Relaxed structures: AgTc on amorphous ZrO2

The learned potential PET-MAD made the oxide and the electrode by melting and quenching. DFT then relaxed the atoms toward forces of 0.1 eV/Å.

A periodic stack of oxide and electrode (Ag39O84Tc38Zr42), relaxed in r2SCAN:
203
Lattice="10.5 0 0 0 10.5 0 0 0 26.9281" pbc="T T T"
Zr 1.703 3.026 0.082
Zr 1.652 8.636 0.157
Zr 9.328 0.897 0.355
Zr 7.063 3.397 0.597
O 3.004 4.565 0.646
Zr 9.469 6.047 0.655
O 0.363 10.072 0.774
O 3.267 7.091 0.916
O 2.847 1.648 1.104
O 0.596 7.136 1.054
O 5.526 10.074 1.084
O 0.462 4.531 1.194
O 5.96 7.502 1.239
O 0.264 2.038 1.508
O 2.792 9.571 1.506
O 5.594 2.193 1.61
O 5.617 4.837 1.645
O 8.159 1.991 1.843
O 8.335 4.709 1.796
O 8.252 9.914 1.816
Zr 1.976 5.787 2.02
O 8.708 7.201 2.238
Zr 4.334 8.436 2.215
Zr 1.582 0.591 2.393
Zr 6.696 0.524 2.563
Zr 6.936 6.313 2.75
Zr 9.815 3.246 2.907
Zr 5.032 3.621 3.277
O 3.204 4.856 3.367
O 2.5 7.412 3.429
Zr 8.997 8.803 3.48
O 0.279 9.802 3.483
O 5.123 7.1 3.59
O 5.213 9.757 3.623
O 3.527 2.344 3.704
O 0.286 4.878 3.755
O 0.965 2.175 3.902
O 2.681 10.38 3.999
O 5.961 1.84 4.149
O 6.678 4.72 4.057
O 7.443 7.642 4.353
O 7.725 10.221 4.354
O 8.939 2.302 4.518
O 10.367 7.606 4.862
Zr 1.575 8.876 4.946
Zr 4.123 0.864 4.984
Zr 2.366 3.584 5.032
Zr 3.731 6.385 4.987
O 4.48 4.37 5.344
Zr 5.868 8.605 5.267
Zr 10.413 5.692 5.634
O 3.62 8.433 5.58
Zr 7.351 1.377 5.747
Zr 0.063 1.608 5.785
O 2.054 5.615 5.76
O 5.703 0.022 6.149
O 0.579 3.533 6.135
Zr 6.586 4.93 6.137
O 8.538 5.308 6.09
O 2.935 1.979 6.175
O 5.527 6.742 6.154
O 0.939 10.304 6.16
O 6.607 2.998 6.599
O 8.955 1.084 6.863
Ag 0.869 7.255 8.143
Ag 4.905 3.235 8.314
Ag 2.288 2.106 8.515
Ag 0.651 10.187 8.629
Ag 3.684 5.946 8.691
Ag 9.895 2.438 8.815
Ag 9 5.225 8.831
Ag 7.95 0.036 8.907
Ag 8.863 7.979 9.041
Ag 1.191 4.591 9.084
Ag 5.201 0.44 9.207
Ag 6.038 8.145 9.252
Ag 3.121 8.627 9.38
Ag 6.3 5.368 9.57
Ag 7.135 2.615 9.881
Ag 3.683 3.854 10.618
Ag 2.818 0.565 10.682
Ag 1.327 6.75 10.766
Ag 9.329 1.059 11.103
Tc 1.048 2.548 11.107
Ag 0.153 9.226 11.136
Ag 9.02 4.065 11.393
Tc 4.117 6.664 11.438
Ag 7.769 9.312 11.427
Ag 9.132 6.806 11.591
Tc 4.973 9.28 11.597
Tc 5.197 1.632 11.906
Tc 6.397 6.778 12.119
Tc 6.17 4.261 12.2
Tc 1.333 4.481 12.309
Tc 2.603 8.825 12.306
Tc 7.453 1.955 12.782
Tc 2.959 2.531 12.936
Tc 1.086 0.527 13.222
Tc 3.862 4.971 13.313
Tc 3.843 0.08 13.458
Tc 10.15 2.615 13.543
Tc 2.028 6.867 13.505
Tc 4.772 7.824 13.71
Tc 9.092 0.034 13.803
Tc 10.331 8.269 13.833
Tc 10.194 5.553 13.867
Tc 7.665 8.069 13.916
Tc 6.34 10.24 13.863
Tc 7.959 4.067 14.119
Tc 5.397 2.783 14.327
Tc 6.095 5.572 14.501
Tc 1.897 4.059 14.902
Tc 1.951 9.403 15.092
Tc 2.927 1.62 15.239
Tc 7.81 1.707 15.24
Tc 0.311 1.048 15.563
Tc 3.345 6.584 15.575
Tc 10.067 3.907 15.701
Tc 4.438 9.52 15.714
Tc 0.808 6.89 15.758
Tc 4.124 4.188 15.889
Ag 8.504 6.364 16
Tc 5.893 7.511 16.071
Tc 9.885 9.26 16.078
Tc 7.491 9.394 16.133
Tc 5.573 1.145 16.204
Ag 6.986 4.01 16.933
Ag 1.629 2.764 17.477
Ag 9.316 2.103 17.785
Ag 2.793 8.223 17.815
Ag 1.982 5.423 17.881
Ag 3.469 0.556 17.981
Ag 4.909 5.941 18.121
Ag 9.557 4.944 18.18
Ag 0.775 10.425 18.171
Ag 5.659 9.37 18.333
Ag 4.349 3.145 18.358
Ag 7.497 7.24 18.444
Ag 10.383 7.636 18.355
Ag 6.66 1.593 18.567
Ag 8.553 9.939 18.625
O 2.136 0.758 20.07
Zr 1.832 2.742 20.408
O 2.774 8.047 20.41
O 1.842 4.947 20.573
O 9.752 7.265 20.632
O 7.247 1.661 20.754
O 10.37 3.031 20.802
O 4.707 5.452 20.789
O 8.397 4.813 20.949
O 6.705 7.55 21.025
Zr 10.419 5.427 21.136
O 4.917 10.283 21.11
Zr 2.86 9.821 21.267
Zr 6.547 5.614 21.45
Zr 3.095 6.37 21.507
O 3.433 2.647 21.629
Zr 8.494 2.849 21.645
Zr 5.394 1.747 21.871
O 0.948 9.903 22.106
O 6.497 3.545 22.242
Zr 10.028 8.497 22.186
Zr 6.146 8.981 22.235
O 8.255 9.466 22.177
O 1.134 6.946 22.335
O 4.274 8.019 22.757
O 10.413 4.602 23.012
O 6.36 0.454 23.129
O 2.715 5.271 23.24
O 3.109 10.318 23.303
O 8.935 1.847 23.422
O 1.284 2.23 23.351
O 6.384 5.936 23.43
O 9.515 7.115 23.629
O 4.8 2.5 23.692
Zr 2.949 3.332 23.828
Zr 8.153 10.473 24.032
Zr 1.228 0.378 24.094
O 8.135 4.271 24.182
Zr 0.946 6.041 24.206
O 10.038 9.748 24.222
O 7.01 8.579 24.326
Zr 6.104 3.914 24.387
Zr 3.718 8.753 24.614
Zr 9.885 3.301 24.675
Zr 7.991 6.421 24.693
O 4.341 4.676 25.146
O 1.336 4.127 25.223
O 2.076 7.45 25.246
O 3.079 2.203 25.626
O 9.808 5.553 25.629
O 2.257 9.926 25.642
O 4.955 10.104 25.578
O 0.283 1.607 25.767
O 4.995 7.525 25.764
O 5.993 2.466 26.021
O 7.887 10.482 26.091
O 6.694 5.079 26.2
O 8.736 2.848 26.436
O 8.124 7.397 26.494
Zr 6.534 8.815 26.496
Zr 4.519 1.234 26.743
Zr 4.667 5.747 26.798

A periodic stack of oxide and electrode (Ag39O84Tc38Zr42), relaxed in r2SCAN:
203
Lattice="10.5 0 0 0 10.5 0 0 0 27.3684" pbc="T T T"
Zr 6.454 8.196 0.188
Zr 7.774 1.548 0.445
Zr 3.902 10.249 0.443
Zr 3.546 3.133 0.669
O 0.13 5.051 0.754
O 6.948 10.195 0.896
O 7.136 3.488 1.014
O 1.657 2.381 1.2
O 5.734 6.401 1.228
Zr 9.681 6.66 1.172
O 9.543 2.499 1.374
O 4.718 8.673 1.393
O 2.084 10.032 1.371
O 7.912 7.978 1.747
O 4.481 1.345 1.762
O 2.196 7.304 1.768
O 10.182 10.351 1.922
O 3.918 4.581 2.027
Zr 4.027 6.931 2.412
O 8.51 5.424 2.47
O 7.588 1.381 2.624
Zr 8.243 9.75 2.552
Zr 0.631 1.69 2.748
Zr 8.051 3.446 2.892
Zr 1.404 8.734 2.964
O 10.133 7.555 3.078
Zr 5.557 1.011 3.569
O 3.367 8.487 3.728
O 6.503 9.738 3.737
O 2.369 2.672 3.806
O 5.97 3.114 3.814
O 9.89 2.927 3.854
O 1.214 0.164 4.022
Zr 3.804 4.22 4.014
O 2.558 5.783 4.072
O 5.088 5.994 4.243
Zr 8.706 6.432 4.228
O 9.032 9.89 4.472
O 3.965 0.547 4.815
O 7.97 4.473 4.779
O 1.237 8.323 5.277
O 10.158 5.763 5.38
O 7.439 7.501 5.353
O 6.552 1.14 5.526
Zr 3.388 9.172 5.619
Zr 2.536 1.907 5.693
Zr 7.309 9.751 5.733
O 4.236 3.193 5.782
Zr 9.963 3.618 5.791
Zr 1.654 6.165 5.797
Zr 0.129 10.136 5.831
Zr 6.525 3.235 5.911
O 1.568 4.083 5.998
Zr 5.564 6.754 6.045
O 0.407 1.727 6.051
O 5.381 8.879 6.13
O 3.48 7.069 6.419
O 8.341 2.807 6.631
O 2.144 10.473 6.564
O 6.163 5.023 6.931
O 8.983 9.82 6.938
Ag 3.701 3.428 8.306
Ag 1.047 2.356 8.447
Ag 0.898 5.68 8.512
Ag 8.769 5.749 8.462
Ag 5.338 8.876 8.53
Ag 2.446 9.903 8.72
Ag 8.688 2.817 8.806
Tc 3.492 6.597 8.795
Ag 8.004 10.199 8.913
Ag 5.245 1.128 9.037
Tc 5.871 5.557 8.958
Ag 10.304 8.422 9.032
Tc 7.208 7.288 10.132
Tc 5.706 3.54 10.352
Tc 0.105 3.991 10.547
Tc 2.709 4.828 10.475
Tc 2.59 1.857 10.648
Tc 10.212 1.396 10.799
Tc 1.475 7.097 10.836
Tc 4.462 7.366 10.771
Tc 7.536 1.553 10.923
Tc 8.018 4.569 10.861
Tc 3.92 9.784 10.918
Tc 6.389 9.616 11.066
Tc 9.404 6.8 11.209
Tc 1.254 9.914 11.255
Tc 9.106 9.557 11.521
Tc 5.019 1.402 11.914
Tc 6.022 5.765 12.006
Tc 3.893 3.565 12.313
Tc 1.328 2.783 12.453
Tc 3.244 6.096 12.638
Tc 9.018 2.906 12.681
Tc 0.703 5.247 12.66
Tc 7.199 7.978 12.705
Tc 6.585 3.41 12.797
Tc 2.741 0.584 12.989
Tc 2.714 8.518 12.954
Tc 7.517 0.502 13.101
Tc 0.27 7.969 13.058
Tc 10.461 0.589 13.172
Tc 8.569 5.549 13.16
Tc 5.197 9.892 13.458
Tc 4.973 7.474 13.985
Tc 8.886 9.129 14.152
Tc 5.184 5.03 14.267
Ag 2.547 4.157 14.637
Ag 5.007 1.915 14.71
Tc 1.227 9.516 14.83
Ag 10.317 3.72 14.971
Ag 10.18 6.495 15.311
Ag 2.407 6.828 15.25
Tc 3.612 9.422 15.305
Ag 7.555 3.919 15.389
Ag 8.966 1.244 15.529
Ag 1.719 1.676 15.45
Ag 7.386 6.858 15.459
Ag 6.62 9.801 15.896
Ag 4.34 3.85 16.678
Ag 4.852 6.923 16.658
Ag 9.45 8.797 16.752
Ag 1.273 4.832 17.105
Ag 3.88 0.946 17.162
Ag 6.672 2.19 17.308
Ag 9.339 3.252 17.685
Ag 1.329 7.522 17.747
Ag 1.212 10.297 17.663
Ag 6.633 5.032 17.91
Ag 9.262 6.079 17.948
Ag 7.048 7.917 18.187
Ag 8.791 0.505 18.278
Ag 1.727 2.449 18.299
Ag 3.773 8.845 18.304
Ag 3.538 5.649 18.643
Ag 6.036 10.454 18.673
Ag 4.509 2.683 19.087
Ag 9.758 8.564 19.409
O 0.788 3.366 20.521
O 2.162 6.218 20.532
O 3.628 9.256 20.852
O 5.028 3.57 21.022
O 9.565 6.402 21.023
O 8.195 2.082 21.067
O 7.468 8.524 21.133
Zr 0.589 5.197 21.297
Zr 7.669 10.44 21.387
O 9.88 10.491 21.377
O 5.851 0.799 21.603
Zr 10.119 2.165 21.612
Zr 3.276 7.446 21.64
O 2.939 1.89 21.983
Zr 6.715 3.246 21.968
Zr 4.002 0.21 22.193
Zr 8.152 6.997 22.3
Zr 3.517 3.791 22.381
O 4.389 5.959 22.404
O 7.207 5.118 22.538
O 9.726 3.905 22.557
O 1.73 8.055 22.804
O 1.823 4.961 22.924
Zr 0.302 9.687 23.006
O 9.448 8.259 23.26
O 4.292 8.825 23.435
O 10.292 1.32 23.52
O 5.224 3.704 23.507
O 7.651 10.357 23.505
O 6.533 7.597 23.583
O 2.2 10.354 23.635
O 7.538 2.496 23.789
O 4.735 0.855 24.154
Zr 5.604 5.935 24.169
O 8.821 6.161 24.259
O 2.963 3.219 24.41
Zr 8.764 4.167 24.405
Zr 6.06 9.424 24.536
Zr 2.668 8.302 24.731
Zr 8.801 0.908 24.948
O 3.577 6.457 24.855
Zr 2.527 1.339 24.988
Zr 1.944 5.141 25.033
O 10.312 9.698 25.06
Zr 5.561 2.539 25.181
O 1.07 7.067 25.21
O 0.118 4.37 25.299
O 6.852 4.492 25.267
Zr 9.401 7.729 25.393
O 7.654 8.798 25.787
O 6.825 1.188 25.967
O 8.922 2.761 26.065
O 5.837 6.733 26.068
O 0.963 1.483 26.186
O 2.429 9.721 26.223
O 5.059 9.341 26.28
O 3.877 1.534 26.551
O 5.006 3.808 26.749
O 2.268 4.114 26.785
O 9.169 0.399 26.923
O 8.315 6.379 27.01
Zr 0.245 3.327 27.171
Zr 0.524 10.11 27.23
Zr 6.577 5.148 27.259
O 10.302 8.216 27.307

A periodic stack of oxide and electrode (Ag39O84Tc38Zr42), relaxed in r2SCAN:
203
Lattice="10.5 0 0 0 10.5 0 0 0 26.8182" pbc="T T T"
Zr 7.976 9.634 0.03
O 4.473 10.474 0.019
O 8.817 4.498 0.107
Zr 6.32 6.551 0.105
O 3.731 3.445 0.185
Zr 1.411 5.835 0.199
Zr 3.466 8.768 0.185
Zr 7.645 2.743 0.272
O 0.303 1.276 0.531
Zr 1.837 2.616 0.794
O 4.54 7.005 0.797
O 5.755 1.972 0.853
O 8.207 0.934 0.972
O 6.487 4.598 1.126
O 2.129 7.485 1.317
O 6.434 9.276 1.331
O 7.86 6.943 1.415
O 10.377 6.375 1.6
O 1.636 4.442 1.702
O 9.2 9.318 1.827
O 3.26 1.506 1.947
Zr 4.837 3.737 1.873
Zr 8.757 5.191 2.124
Zr 5.187 0.39 2.159
Zr 9.752 0.927 2.325
O 8.594 2.978 2.332
O 3.87 9.258 2.307
Zr 0.409 8.097 2.567
O 0.873 2.259 2.886
Zr 3.842 7.199 2.921
Zr 7.449 8.438 2.945
O 0.873 10.107 2.932
O 3.753 5.101 2.971
O 5.929 7.077 3.124
O 5.391 2.452 3.297
O 6.715 10.384 3.506
Zr 2.287 0.909 3.683
Zr 1.588 4.284 3.823
O 10.03 4.579 3.76
O 7.415 4.912 3.86
O 1.887 7.452 3.856
O 9.318 7.678 3.865
O 9.139 1.094 4.321
O 2.841 2.819 4.436
Zr 8.522 3.197 4.459
O 4.111 0.432 4.577
Zr 6.215 6.224 5.023
O 4.25 7.115 4.977
O 7.107 8.366 5.039
Zr 4.777 2.817 5.255
Zr 7.059 0.042 5.496
O 6.884 2.145 5.527
O 1.977 5.176 5.535
O 1.572 0.576 5.679
O 5.272 4.634 5.833
Zr 2.338 7.121 5.848
Zr 8.98 7.795 5.929
O 9.794 2.894 6.007
Zr 10.235 0.997 6.25
O 0.407 7.652 6.212
O 7.836 6.205 6.294
O 8.87 9.907 6.32
Zr 3.706 0.028 6.55
O 5.653 10.147 6.782
O 4.027 2.007 6.92
O 2.951 8.745 6.938
Ag 7.88 2.569 7.84
Ag 5.273 4.6 8.16
Ag 2.558 5.166 8.239
Ag 2.103 2.418 8.416
Ag 0.483 6.998 8.415
Ag 8.074 5.398 8.521
Ag 5.967 7.13 9.054
Ag 3.112 7.979 9.069
Ag 8.608 8.197 9.151
Ag 10.197 1.559 9.344
Ag 5.407 2.088 9.315
Ag 0.036 4.463 9.424
Ag 5.256 9.761 9.473
Ag 7.783 0.339 9.637
Ag 0.842 9.599 9.582
Ag 3.097 0.698 10.316
Ag 8.018 3.032 10.476
Tc 3.314 3.721 10.683
Tc 5.557 4.84 10.839
Tc 2.448 6.018 10.889
Ag 10.407 7.11 11.032
Tc 7.907 5.752 11.29
Ag 6.986 8.553 11.348
Tc 1.166 2.933 11.429
Tc 4.541 7.221 11.461
Ag 9.429 9.594 11.624
Tc 2.214 8.666 12.002
Tc 5.418 2.565 12.092
Tc 1.193 0.49 12.285
Tc 10.061 4.684 12.299
Tc 4.63 9.859 12.327
Tc 7.121 0.828 12.431
Tc 9.485 1.785 12.648
Tc 7.467 4.002 12.947
Tc 3.903 5.093 12.905
Tc 3.144 1.964 12.958
Tc 6.267 6.37 13.085
Tc 1.47 6.31 13.172
Ag 8.905 7.272 13.43
Tc 1.67 3.788 13.82
Tc 3.854 7.76 13.765
Tc 0.652 8.807 13.981
Tc 6.387 8.921 14.021
Tc 2.948 10.125 14.246
Tc 5.294 0.909 14.294
Tc 9.096 10.328 14.264
Tc 5.413 3.68 14.398
Tc 9.777 3.456 14.493
Tc 0.875 1.368 14.65
Tc 7.582 2.069 14.733
Tc 3.43 2.191 15.5
Ag 7.759 5.071 15.464
Ag 3.108 5.29 15.595
Ag 0.098 6.117 15.573
Ag 5.573 6.669 15.796
Tc 4.737 9.335 15.928
Ag 8.362 7.835 16.024
Tc 7.232 10.366 16.015
Ag 2.259 7.877 16.107
Tc 9.465 1.453 16.325
Tc 0.208 9.78 16.316
Tc 2.412 0.337 16.808
Tc 5.445 1.486 16.837
Ag 1.117 3.297 16.754
Ag 4.985 4.271 17.318
Ag 7.599 3.143 17.451
Ag 9.683 4.946 17.873
Tc 8.505 0.033 17.989
Ag 1.82 5.734 18.019
Ag 7.12 5.923 18.087
Ag 4.144 7.348 18.075
Ag 6.572 8.59 18.094
Tc 4.311 10.366 18.242
Ag 9.72 7.817 18.347
Ag 3.145 2.508 18.462
Ag 0.616 0.986 18.742
Ag 1.793 8.805 18.738
Zr 6.083 1.78 19.691
O 7.769 0.543 19.818
O 7.368 3.313 19.982
O 2.579 5.226 20.329
O 5.099 6.789 20.256
O 4.614 2.976 20.674
O 5.029 0.261 20.758
O 0.941 7.665 20.827
Zr 4.434 5.036 20.876
O 7.297 8.538 20.874
O 0.022 0.124 20.979
Zr 5.153 8.658 20.972
O 10.444 3.6 21.055
Zr 0.763 5.662 21.088
O 9.089 5.79 21.163
Zr 8.405 3.8 21.526
Zr 8.549 10.182 21.479
O 2.437 0.566 21.767
O 6.615 5.199 22.005
O 3.375 8.45 22.041
Zr 1.374 9.297 21.963
Zr 0.664 1.911 22.126
Zr 7.766 6.97 22.173
Zr 4.071 1.682 22.333
O 8.902 1.747 22.26
O 2.433 2.966 22.403
O 9.385 8.515 22.551
O 6.176 2.429 22.68
O 4.12 5.382 22.896
O 5.86 7.945 22.905
O 1.48 5.663 22.956
O 7.27 10.314 23.065
O 0.558 0.355 23.563
O 8.067 3.86 23.646
Zr 3.229 7.13 23.69
O 1.42 8.187 23.742
O 0.334 3.304 23.77
Zr 5.87 4.306 23.803
O 8.712 6.358 23.905
O 4.623 0.535 24.033
Zr 7.611 1.684 23.969
O 4.104 3.15 24.212
Zr 2.231 4.101 24.175
Zr 10.031 7.827 24.405
Zr 5.853 9.379 24.39
Zr 9.564 4.396 24.997
O 4.157 8.308 25.064
O 6.073 5.607 25.227
O 2.705 5.922 25.318
O 6.363 2.853 25.354
O 6.948 0.323 25.52
O 8.947 2.319 25.495
Zr 0.775 0.373 25.553
O 9.602 9.406 25.59
O 2.39 1.628 25.741
O 10.483 6.293 25.659
O 6.955 8.188 25.727
Zr 4.55 1.793 25.855
O 1.074 3.972 26.051
O 1.731 9.355 26.274

A periodic stack of oxide and electrode (Ag39O84Tc38Zr42), relaxed in r2SCAN:
203
Lattice="10.5 0 0 0 10.5 0 0 0 27.2806" pbc="T T T"
O 4.55 2.684 0.011
Zr 7.012 5.82 0.328
Zr 8.918 9.085 0.278
Zr 3.671 7.528 0.406
O 2.618 0.618 0.637
Zr 9.901 4.162 0.602
O 4.883 9.189 0.571
O 8.546 2.435 0.729
O 1.176 2.841 0.877
O 1.93 8.375 1.032
O 0.011 0.08 1.147
Zr 6.445 2.475 1.103
O 0.861 5.364 1.099
O 7.435 7.832 1.107
O 5.191 6.428 1.192
O 9.916 7.958 1.64
O 5.317 0.952 1.762
O 6.344 4.398 1.805
O 7.977 10.246 1.825
O 3.289 4.131 1.879
O 8.549 5.443 1.855
Zr 1.898 10.044 2.217
Zr 6.065 9.593 2.25
Zr 1.087 6.84 2.376
Zr 9.348 1.291 2.528
O 3.247 6.998 2.613
O 9.873 3.346 2.731
Zr 4.595 5.304 2.821
Zr 1.662 3.221 3.014
Zr 8.392 7.353 3.002
O 7.43 2.18 3.069
O 0.929 1.091 3.316
O 3.715 9.764 3.271
Zr 7.856 4.174 3.452
O 6.345 8.067 3.551
O 3.293 2.312 3.823
O 1.788 5.106 3.785
O 10.194 6.616 3.806
O 1.366 8.647 3.785
O 5.702 4.067 4.073
O 6.183 0.121 4.201
O 7.727 5.937 4.444
O 9.213 1.012 4.548
Zr 3.39 7.87 4.592
O 8.701 8.619 4.57
Zr 4.146 0.801 4.727
O 4.345 6.064 4.784
O 0.837 3.112 5.122
Zr 7.326 1.545 5.265
O 8.06 3.536 5.43
Zr 0.03 8 5.389
Zr 0.619 1.086 5.501
Zr 6.76 8.851 5.537
Zr 1.267 5.006 5.74
O 4.646 8.96 5.743
O 2.52 0.529 5.827
O 1.921 7.097 5.775
O 5.332 2.096 5.911
Zr 4.81 4.183 5.879
O 0.134 9.758 6.267
O 10.025 6.058 6.358
Zr 7.973 5.521 6.47
O 7.432 10.486 6.503
O 2.931 4.381 6.591
O 7.373 7.391 6.761
O 6.149 4.863 7.081
Ag 9.426 0.065 8.155
Ag 4.141 8.882 8.152
Ag 2.363 0.588 8.277
Ag 5.407 2.17 8.646
Ag 2.797 3.29 8.628
Ag 10.334 5.467 8.713
Ag 0.835 8.488 8.673
Ag 10.417 2.611 8.781
Ag 6.935 9.013 8.803
Ag 2.759 6.539 9.034
Ag 5.346 5.188 9.381
Ag 7.891 3.776 9.537
Ag 7.939 6.613 9.809
Ag 7.711 1.044 10.056
Tc 5.006 10.446 10.381
Tc 0.486 0.346 10.467
Tc 9.314 8.973 10.627
Tc 2.595 9.539 10.637
Tc 4.836 7.726 10.652
Tc 3.225 1.694 10.87
Ag 2.187 4.656 10.873
Tc 0.386 6.945 11.027
Tc 5.503 2.858 11.329
Tc 9.876 4.723 11.378
Tc 6.959 9.155 11.591
Tc 0.512 2.491 11.655
Tc 2.76 7.332 11.904
Tc 7.127 5.226 12.06
Tc 4.672 5.293 12.076
Tc 8.346 2.829 12.332
Tc 9.152 0.289 12.466
Tc 0.682 9.071 12.511
Tc 6.362 0.991 12.639
Tc 8.663 7.223 12.575
Tc 4.266 9.934 12.673
Tc 2.038 0.572 12.938
Tc 3.381 3.021 12.891
Tc 5.626 7.59 13.12
Tc 1.15 4.473 13.418
Tc 0.472 6.753 13.717
Tc 6.216 3.403 13.85
Tc 8.97 4.735 13.834
Tc 10.402 2.34 14.018
Tc 3.404 5.631 14.048
Tc 7.643 9.197 14.067
Tc 2.958 8.247 14.187
Tc 4.412 1.411 14.426
Tc 8.174 1.437 14.538
Tc 6.553 5.873 14.508
Tc 10.116 9.725 14.602
Tc 5.431 9.659 14.952
Tc 8.947 7.348 15.082
Ag 2.123 0.036 15.687
Ag 2.261 2.956 15.662
Tc 4.652 7.331 15.709
Ag 0.184 4.913 15.974
Ag 4.886 4.309 16.139
Ag 1.045 7.813 16.204
Ag 8.179 3.789 16.319
Ag 6.271 1.768 16.446
Ag 10.236 1.317 16.629
Ag 8.088 9.85 16.744
Ag 2.505 5.638 17.219
Ag 7.31 6.372 17.182
Ag 4.159 0.498 17.509
Ag 5.711 8.709 17.847
Ag 2.94 8.484 18.029
Ag 10.006 6.493 18.118
Ag 10.479 9.37 18.232
Ag 3.585 3.182 18.285
Ag 0.714 3.605 18.296
Ag 4.848 6.075 18.448
Ag 1.715 0.996 18.546
Ag 6.409 3.645 18.549
Ag 8.841 2.283 18.738
Ag 6.726 0.568 18.911
Ag 8.072 8.335 19.103
O 0.67 4.597 20.572
O 7.988 5.415 20.746
O 4.271 9.407 20.669
O 0.2 9.78 20.738
O 3.24 2.821 20.89
O 2.109 7.133 20.877
Zr 3.578 0.843 21.034
O 4.401 5.737 20.951
Zr 2.63 4.661 21.063
O 6.079 7.657 21.195
O 8.763 2.73 21.548
O 7.933 0.272 21.57
Zr 9.549 4.66 21.652
Zr 3.918 7.644 21.682
Zr 6.278 9.582 21.695
Zr 9.938 0.745 21.926
O 5.427 1.038 21.883
Zr 6.427 5.789 21.867
Zr 0.665 8.153 21.878
O 2.524 0.14 22.505
Zr 7.075 2.154 22.516
O 5.99 3.917 22.492
O 9.989 6.697 22.567
O 0.635 2.134 22.801
O 2.309 4.693 23.04
O 4.734 9.003 23.136
O 10.306 9.613 23.205
O 2.275 7.875 23.31
O 7.226 8.861 23.435
O 4.794 6.43 23.509
O 9.651 4.275 23.687
O 7.495 5.835 23.706
O 8.514 1.133 23.889
Zr 0.972 3.476 24.181
Zr 2.921 9.671 24.224
O 6.718 2.708 24.443
Zr 8.768 9.623 24.522
Zr 5.979 4.633 24.685
Zr 2.968 6.129 24.678
Zr 9.522 6.151 24.7
Zr 5.775 8.331 24.899
O 0.966 5.551 25.038
O 4.046 4.43 25.182
O 4.609 10.296 25.255
O 1.592 10.386 25.483
O 3.669 7.95 25.557
O 9.611 8.056 25.583
O 2.098 2.596 25.694
Zr 8.112 2.097 25.794
O 6.097 6.504 25.899
O 10.094 2.897 25.987
O 7.285 9.119 25.994
O 9.322 0.297 26.217
O 8.951 5.506 26.547
O 6.885 3.971 26.551
Zr 0.806 1.178 26.739
O 6.593 1.183 26.764
O 2.936 5.869 26.81
Zr 4.51 0.624 27.063
Zr 2.961 3.836 27.116
